Relaxed point defects in Hf2Si (I4/mcm)

Each is one defect in a periodic cell, named by the atoms that it adds and removes. Nearby atoms may have rearranged, and its site needn't be the most stable one. Unless it was free, the lattice is the bulk crystal's, which may come from another functional.

One Hf vacancy (Hf31Si16), relaxed in LDA:
47
Lattice="0 0 10.2114 6.4471 -6.4471 -5.1057 6.4471 6.4471 5.1057" pbc="T T T"
Si 6.44 -6.429 -3.838
Hf 7.46 -4.247 -2.51
Si 3.223 -3.224 -1.278
Hf 5.43 -4.24 0
Hf 7.458 -2.212 0
Hf 4.242 -1.007 0
Hf 10.68 -1.011 0
Si 3.223 -3.224 1.278
Si 6.443 0.015 1.273
Hf 7.46 -4.247 2.51
Hf 5.423 -2.211 2.51
Hf 10.679 1.008 2.547
Hf 2.204 -1.019 2.553
Hf 8.649 -1.022 2.555
Hf 4.228 1.004 2.553
Hf 7.456 2.209 2.556
Si 6.44 -6.429 3.838
Si 3.242 -3.231 3.838
Si 9.629 -3.213 3.838
Si 0 0 3.827
Si 6.457 -0.042 3.838
Si 3.239 3.219 3.833
Hf 5.535 -4.136 5.106
Hf 4.236 -1.016 5.106
Hf 10.696 -1.01 5.106
Hf 2.217 1.019 5.106
Hf 8.661 1.025 5.106
Hf 5.447 2.182 5.106
Hf 7.454 4.237 5.106
Si 3.242 -3.231 6.373
Si 9.629 -3.213 6.374
Si 0 0 6.384
Si 6.457 -0.042 6.374
Si 3.239 3.219 6.379
Hf 5.423 -2.211 7.701
Hf 2.204 -1.019 7.659
Hf 8.649 -1.022 7.657
Hf 4.228 1.004 7.659
Hf 10.679 1.008 7.664
Hf 7.456 2.209 7.656
Hf 5.432 4.232 7.661
Si 6.443 0.015 8.938
Hf 2.208 1.012 10.211
Hf 8.659 1.009 10.211
Hf 5.406 2.223 10.211
Hf 7.461 4.23 10.211
Hf 5.432 4.232 12.762
